Relaxed surfaces of Ni7Zn6Ge2 (Fd-3m)

Miller indices refer to the conventional cell with roughly a = 11.5 Å. A slab's termination, or an adsorbate's site, needn't be the most stable one. Unless it was free, the lattice is the bulk crystal's, which may come from another functional.

A (110) slab (8 Ge, 28 Ni and 24 Zn atoms), relaxed in RPBE with the first 30 atoms held:
60
Lattice="8.2334 0 0 0 11.6437 0 0 0 20.173" pbc="T T F"
Zn 0 0 5.548
Zn 4.117 0 5.548
Zn 0.033 2.863 5.607
Zn 4.084 2.863 5.607
Zn 4.149 8.781 5.607
Zn 8.201 8.781 5.607
Ge 0 5.822 5.727
Ge 4.117 5.822 5.727
Ni 2.058 1.424 5.825
Ni 2.058 4.418 5.787
Ni 6.175 7.226 5.787
Ni 6.175 10.219 5.825
Ni 6.175 1.437 5.944
Ni 2.058 10.206 5.944
Zn 6.175 0.013 7.816
Ni 4.124 1.455 7.806
Ni 8.226 1.455 7.806
Zn 2.058 2.911 7.798
Ge 6.175 2.911 7.798
Ni 4.124 4.366 7.791
Ni 8.226 4.366 7.791
Zn 2.058 5.835 7.78
Zn 6.175 5.809 7.78
Ni 0.007 7.277 7.791
Ni 4.109 7.277 7.791
Ge 2.058 8.733 7.798
Zn 6.175 8.733 7.798
Ni 0.007 10.188 7.806
Ni 4.109 10.188 7.806
Zn 2.058 11.631 7.816
Ge 0 0 9.825
Ge 4.117 0 9.825
Zn 4.145 2.896 9.806
Zn 8.205 2.896 9.806
Ni 6.175 4.358 9.816
Ni 2.058 7.285 9.816
Zn 0.028 8.748 9.806
Zn 4.088 8.748 9.806
Ni 2.058 1.454 9.871
Ni 2.058 4.339 9.899
Zn 0 5.822 9.869
Zn 4.117 5.822 9.869
Ni 6.175 7.305 9.899
Ni 6.175 10.19 9.871
Ni 4.125 1.433 11.769
Ni 8.225 1.433 11.769
Ni 4.224 4.259 11.805
Ni 8.126 4.259 11.805
Ni 0.107 7.385 11.805
Ni 4.01 7.385 11.805
Ni 0.008 10.211 11.769
Ni 4.108 10.211 11.769
Ge 6.175 2.813 11.99
Zn 2.058 5.73 12.028
Zn 6.175 5.914 12.028
Ge 2.058 8.831 11.99
Zn 6.175 0.005 12.083
Zn 2.058 2.919 12.059
Zn 6.175 8.725 12.059
Zn 2.058 11.638 12.083

A (110) slab (8 Ge, 28 Ni and 24 Zn atoms), relaxed in RPBE with the first 30 atoms held:
60
Lattice="8.2334 0 0 0 11.6437 0 0 0 20.173" pbc="T T F"
Zn 6.175 0.001 5.566
Zn 2.058 2.933 5.628
Zn 2.058 5.712 5.635
Zn 6.175 5.932 5.635
Zn 6.175 8.711 5.628
Zn 2.058 11.642 5.566
Ge 6.175 2.824 5.658
Ge 2.058 8.82 5.658
Ni 4.229 4.287 5.846
Ni 8.121 4.287 5.846
Ni 0.112 7.357 5.846
Ni 4.005 7.357 5.846
Ni 4.128 1.431 5.869
Ni 8.222 1.431 5.869
Ni 0.011 10.213 5.869
Ni 4.106 10.213 5.869
Ge 0 0 7.816
Ge 4.117 0 7.816
Ni 2.058 1.445 7.816
Zn 4.135 2.898 7.816
Zn 8.215 2.898 7.816
Ni 2.058 4.366 7.816
Ni 6.175 4.356 7.816
Zn 0 5.822 7.816
Zn 4.117 5.822 7.816
Ni 2.058 7.288 7.816
Ni 6.175 7.277 7.816
Zn 0.018 8.746 7.816
Zn 4.099 8.746 7.816
Ni 6.175 10.199 7.816
Zn 6.175 0.014 9.729
Zn 2.058 11.63 9.729
Ni 0.005 1.434 9.858
Ni 4.112 1.434 9.858
Zn 2.058 2.928 9.861
Ge 6.175 2.965 9.889
Ni 4.121 4.357 9.892
Ni 8.229 4.357 9.892
Zn 2.058 5.844 9.888
Zn 6.175 5.8 9.888
Ni 0.004 7.287 9.892
Ni 4.113 7.287 9.892
Ge 2.058 8.679 9.889
Zn 6.175 8.716 9.861
Ni 4.121 10.21 9.858
Ni 8.229 10.21 9.858
Ni 6.175 1.403 11.653
Ni 2.058 10.241 11.653
Ni 2.058 1.381 11.785
Ni 6.175 10.263 11.785
Ni 2.058 4.421 11.88
Ge 0 5.822 11.945
Ge 4.117 5.822 11.945
Ni 6.175 7.223 11.88
Zn 0.045 2.833 12.046
Zn 4.071 2.833 12.046
Zn 4.162 8.81 12.046
Zn 8.188 8.81 12.046
Zn 0 0 12.113
Zn 4.117 0 12.113

A (110) slab with CO2H added as an adsorbate (1 C, 8 Ge, 1 H, 28 Ni, 2 O and 24 Zn atoms), relaxed in RPBE with the first 30 atoms held:
64
Lattice="8.2334 0 0 0 11.6437 0 0 0 20.173" pbc="T T F"
Zn 6.175 0.001 5.566
Zn 2.058 2.933 5.628
Zn 2.058 5.712 5.635
Zn 6.175 5.932 5.635
Zn 6.175 8.711 5.628
Zn 2.058 11.642 5.566
Ge 6.175 2.824 5.658
Ge 2.058 8.82 5.658
Ni 4.229 4.287 5.846
Ni 8.121 4.287 5.846
Ni 0.112 7.357 5.846
Ni 4.005 7.357 5.846
Ni 4.128 1.431 5.869
Ni 8.222 1.431 5.869
Ni 0.011 10.213 5.869
Ni 4.106 10.213 5.869
Ge 0 0 7.816
Ge 4.117 0 7.816
Ni 2.058 1.445 7.816
Zn 4.135 2.898 7.816
Zn 8.215 2.898 7.816
Ni 2.058 4.366 7.816
Ni 6.175 4.356 7.816
Zn 0 5.822 7.816
Zn 4.117 5.822 7.816
Ni 2.058 7.288 7.816
Ni 6.175 7.277 7.816
Zn 0.018 8.746 7.816
Zn 4.099 8.746 7.816
Ni 6.175 10.199 7.816
Zn 2.085 11.578 9.664
Zn 6.168 0.037 9.773
Ni 0.015 1.407 9.838
Zn 2.059 5.845 9.846
Zn 6.185 8.703 9.841
Ni 4.149 10.186 9.844
Ni 4.128 1.493 9.924
Zn 2.05 2.935 9.87
Ge 6.181 2.934 9.921
Ni 4.129 4.331 9.941
Ni 8.208 4.349 9.9
Zn 6.166 5.79 9.889
Ni 4.122 7.287 9.87
Ni 8.232 7.282 9.875
Ge 2.06 8.653 9.884
Ni 8.224 10.2 9.854
Ni 2.097 10.223 11.626
Ni 2.083 1.279 11.71
Ni 6.301 1.386 11.83
Ni 6.204 10.194 11.772
Ni 2.003 4.519 11.857
Ge 4.069 5.889 11.931
Ge 8.211 5.855 11.942
Ni 6.173 7.234 11.871
Zn 0.157 2.806 12.009
Zn 0.002 8.77 12.039
Zn 4.159 8.786 12.046
Zn 4.167 11.608 12.045
Zn 3.912 2.897 12.14
Zn 0.051 11.563 12.096
C 6.031 2.082 13.584
O 5.074 2.867 13.864
O 6.833 1.73 14.627
H 6.468 2.166 15.431

A (110) slab with CO2H added as an adsorbate (1 C, 8 Ge, 1 H, 28 Ni, 2 O and 24 Zn atoms), relaxed in RPBE with the first 30 atoms held:
64
Lattice="8.2334 0 0 0 11.6437 0 0 0 20.173" pbc="T T F"
Zn 0 0 5.548
Zn 4.117 0 5.548
Zn 0.033 2.863 5.607
Zn 4.084 2.863 5.607
Zn 4.149 8.781 5.607
Zn 8.201 8.781 5.607
Ge 0 5.822 5.727
Ge 4.117 5.822 5.727
Ni 2.058 1.424 5.825
Ni 2.058 4.418 5.787
Ni 6.175 7.226 5.787
Ni 6.175 10.219 5.825
Ni 6.175 1.437 5.944
Ni 2.058 10.206 5.944
Zn 6.175 0.013 7.816
Ni 4.124 1.455 7.806
Ni 8.226 1.455 7.806
Zn 2.058 2.911 7.798
Ge 6.175 2.911 7.798
Ni 4.124 4.366 7.791
Ni 8.226 4.366 7.791
Zn 2.058 5.835 7.78
Zn 6.175 5.809 7.78
Ni 0.007 7.277 7.791
Ni 4.109 7.277 7.791
Ge 2.058 8.733 7.798
Zn 6.175 8.733 7.798
Ni 0.007 10.188 7.806
Ni 4.109 10.188 7.806
Zn 2.058 11.631 7.816
Ge 4.097 0.007 9.808
Ge 8.229 0.012 9.804
Zn 4.161 2.875 9.777
Zn 8.193 2.894 9.785
Ni 2.067 7.305 9.831
Zn 4.122 8.705 9.843
Zn 0.014 8.772 9.781
Ni 2.051 1.453 9.862
Ni 2.079 4.323 9.901
Ni 6.162 4.391 9.875
Zn 0.028 5.804 9.869
Zn 4.115 5.852 9.918
Ni 6.209 7.258 9.933
Ni 6.154 10.212 9.851
Ni 4.083 10.262 11.746
Ni 4.105 1.437 11.766
Ni 8.201 1.431 11.756
Ni 4.183 4.18 11.763
Ni 8.133 4.203 11.793
Ni 0.106 7.431 11.757
Ni 8.2 10.256 11.754
Ge 2.005 8.917 11.922
Ge 6.166 2.798 11.99
Zn 1.988 5.705 12.007
Ni 3.868 7.402 11.996
Zn 6.154 8.758 11.984
Zn 2.031 0.029 12.104
Zn 6.148 0.027 12.088
Zn 2.035 2.89 12.067
Zn 6.273 5.891 12.11
C 4.368 6.889 13.771
O 5.395 6.201 14.043
O 3.608 7.283 14.827
H 4.047 6.928 15.634

A (110) slab with CO2H added as an adsorbate (1 C, 8 Ge, 1 H, 28 Ni, 2 O and 24 Zn atoms), relaxed in RPBE with the first 30 atoms held:
64
Lattice="8.2334 0 0 0 11.6437 0 0 0 20.173" pbc="T T F"
Zn 6.175 0.001 5.566
Zn 2.058 2.933 5.628
Zn 2.058 5.712 5.635
Zn 6.175 5.932 5.635
Zn 6.175 8.711 5.628
Zn 2.058 11.642 5.566
Ge 6.175 2.824 5.658
Ge 2.058 8.82 5.658
Ni 4.229 4.287 5.846
Ni 8.121 4.287 5.846
Ni 0.112 7.357 5.846
Ni 4.005 7.357 5.846
Ni 4.128 1.431 5.869
Ni 8.222 1.431 5.869
Ni 0.011 10.213 5.869
Ni 4.106 10.213 5.869
Ge 0 0 7.816
Ge 4.117 0 7.816
Ni 2.058 1.445 7.816
Zn 4.135 2.898 7.816
Zn 8.215 2.898 7.816
Ni 2.058 4.366 7.816
Ni 6.175 4.356 7.816
Zn 0 5.822 7.816
Zn 4.117 5.822 7.816
Ni 2.058 7.288 7.816
Ni 6.175 7.277 7.816
Zn 0.018 8.746 7.816
Zn 4.099 8.746 7.816
Ni 6.175 10.199 7.816
Zn 2.055 11.567 9.649
Zn 6.174 0.03 9.769
Zn 2.06 5.846 9.831
Zn 6.176 8.705 9.837
Ni 4.133 10.181 9.835
Ni 8.215 10.19 9.844
Ni 4.108 1.455 9.888
Ni 8.23 1.466 9.915
Zn 2.056 2.932 9.877
Ge 6.173 2.936 9.862
Ni 4.14 4.339 9.93
Zn 6.186 5.79 9.892
Ni -0.001 7.294 9.861
Ni 4.125 7.281 9.874
Ge 2.061 8.649 9.88
Ni 8.224 4.321 9.973
Ni 2.053 10.216 11.618
Ni 2.054 1.242 11.706
Ni 6.202 1.417 11.73
Ni 2.072 4.549 11.847
Ni 6.174 10.196 11.774
Ge 0.041 5.913 11.923
Ge 4.117 5.884 11.94
Ni 6.185 7.246 11.869
Zn 4.137 8.779 12.041
Zn 8.216 8.788 12.047
Zn 4.119 11.57 12.038
Zn 3.866 2.842 12.091
Zn 8.223 11.58 12.083
Zn 0.204 2.804 12.192
O 5.589 2.425 13.41
O 7.582 3.295 14.053
C 6.352 3.101 14.203
H 5.858 3.529 15.095
